Relaxed structures: Fm-3m NaBr(100) on Pm-3m RbGeI3(100)

4 cells of NaBr(100) on 2 of RbGeI3(100), with [001] along [001]; the film is strained by −1.1% and −1.1% in the plane and +0.6% along its normal. The learned potential PET-MAD placed the film on the substrate, for up to three pairs of terminations. DFT then relaxed up to 6 Å on each side of the interface, with the rest of the substrate held and the rest of the film rigid, and the same atoms of each slab alone.

The interface (28 Br, 8 Ge, 24 I, 28 Na and 8 Rb atoms), relaxed in r2SCAN+rVV10:
96
Lattice="0 5.8259 0 -11.6519 0 0 0 0 57.6" pbc="T T F"
I -3.675 0.191 6.697
Ge -2.766 2.737 6.882
I -0.131 2.449 7.307
I -3.428 3.052 9.572
I -8.545 2.946 9.667
Rb -11.451 5.503 9.842
Rb -5.93 0.075 10.015
I -8.739 0 12.6
I -2.913 0 12.6
Ge -8.739 2.913 12.6
I -5.826 2.913 12.6
Ge -2.913 2.913 12.6
I 0 2.913 12.6
Rb -5.826 0 15.512
Rb 0 0 15.512
I -8.739 2.913 15.512
I -2.913 2.913 15.512
I -8.739 0 18.425
I -2.913 0 18.425
Ge -8.739 2.913 18.425
I -5.826 2.913 18.425
Ge -2.913 2.913 18.425
I 0 2.913 18.425
Rb -5.826 0 21.338
Rb 0 0 21.338
I -8.739 2.913 21.338
I -2.913 2.913 21.338
I -8.739 0 24.251
I -2.913 0 24.251
Ge -8.739 2.913 24.251
I -5.826 2.913 24.251
Ge -2.913 2.913 24.251
I 0 2.913 24.251
Rb -0.061 5.82 26.777
Rb -5.805 0.074 27.046
I -9.055 2.899 27.202
I -2.773 2.904 27.192
I -5.883 3.006 29.802
Ge -8.549 3.003 30
I -8.946 5.822 29.957
Br -8.71 3.008 33.033
Br -2.858 3.02 33.022
Na -8.709 0.097 33.116
Br -5.802 0.103 33.078
Na -2.909 0.107 33.134
Br 0.001 0.108 33.073
Na -5.737 3.017 33.06
Na -0.005 3.021 33.165
Na -11.633 0.108 36.017
Br -8.718 0.104 36.045
Na -5.797 0.106 36.004
Br -5.803 3.019 36.037
Na -2.886 3.021 36.002
Br -2.886 0.108 36.065
Br -11.609 3.02 36.065
Na -8.697 3.017 36.061
Br -11.625 0.106 39.003
Na -8.712 0.106 39.003
Br -5.799 0.106 39.003
Na -2.886 0.106 39.003
Na -11.625 3.018 39.003
Br -8.712 3.018 39.003
Na -5.799 3.018 39.003
Br -2.886 3.018 39.003
Na -11.625 0.106 41.967
Br -8.712 0.106 41.967
Na -5.799 0.106 41.967
Br -2.886 0.106 41.967
Br -11.625 3.018 41.967
Na -8.712 3.018 41.967
Br -5.799 3.018 41.967
Na -2.886 3.018 41.967
Br -11.625 0.106 44.931
Na -8.712 0.106 44.931
Br -5.799 0.106 44.931
Na -2.886 0.106 44.931
Na -11.625 3.018 44.931
Br -8.712 3.018 44.931
Na -5.799 3.018 44.931
Br -2.886 3.018 44.931
Na -11.615 0.11 47.913
Br -8.708 0.105 47.876
Na -5.789 0.11 47.913
Br -2.882 0.105 47.876
Br -11.621 3.018 47.876
Na -8.702 3.023 47.913
Br -5.795 3.018 47.876
Na -2.876 3.023 47.913
Na -8.707 0.106 50.785
Na -2.881 0.106 50.785
Na -11.62 3.019 50.785
Na -5.794 3.019 50.785
Br -11.62 0.104 50.922
Br -5.794 0.104 50.922
Br -8.707 3.017 50.922
Br -2.881 3.017 50.922

The strained slab of Fm-3m NaBr(100) alone (28 Br and 28 Na atoms), relaxed in r2SCAN+rVV10:
56
Lattice="0 5.8259 0 -11.6519 0 0 0 0 32" pbc="T T F"
Br -5.796 0.105 7.045
Br -8.714 3.019 7.048
Br -11.629 0.107 7.053
Br -2.89 3.019 7.052
Na -8.714 0.108 7.188
Na -2.886 0.109 7.195
Na -11.63 3.024 7.191
Na -5.803 3.018 7.186
Na -11.626 0.107 10.048
Na -5.803 0.104 10.045
Br -8.714 0.104 10.094
Br -2.89 0.105 10.095
Br -11.632 3.018 10.093
Na -8.714 3.017 10.058
Br -5.801 3.017 10.092
Na -2.89 3.02 10.052
Br -11.633 0.105 13.035
Na -8.721 0.105 13.035
Br -5.808 0.105 13.035
Na -2.895 0.105 13.035
Na -11.633 3.018 13.035
Br -8.721 3.018 13.035
Na -5.808 3.018 13.035
Br -2.895 3.018 13.035
Na -11.633 0.105 15.999
Br -8.721 0.105 15.999
Na -5.808 0.105 15.999
Br -2.895 0.105 15.999
Br -11.633 3.018 15.999
Na -8.721 3.018 15.999
Br -5.808 3.018 15.999
Na -2.895 3.018 15.999
Br -11.633 0.105 18.963
Na -8.721 0.105 18.963
Br -5.808 0.105 18.963
Na -2.895 0.105 18.963
Na -11.633 3.018 18.963
Br -8.721 3.018 18.963
Na -5.808 3.018 18.963
Br -2.895 3.018 18.963
Na -11.623 0.11 21.945
Br -8.717 0.105 21.909
Na -5.797 0.11 21.945
Br -2.891 0.105 21.909
Br -11.63 3.018 21.909
Na -8.71 3.023 21.945
Br -5.804 3.018 21.909
Na -2.884 3.023 21.945
Na -8.716 0.105 24.817
Na -2.89 0.105 24.817
Na -11.629 3.018 24.817
Na -5.803 3.018 24.817
Br -11.629 0.103 24.955
Br -5.803 0.103 24.955
Br -8.716 3.016 24.955
Br -2.89 3.016 24.955
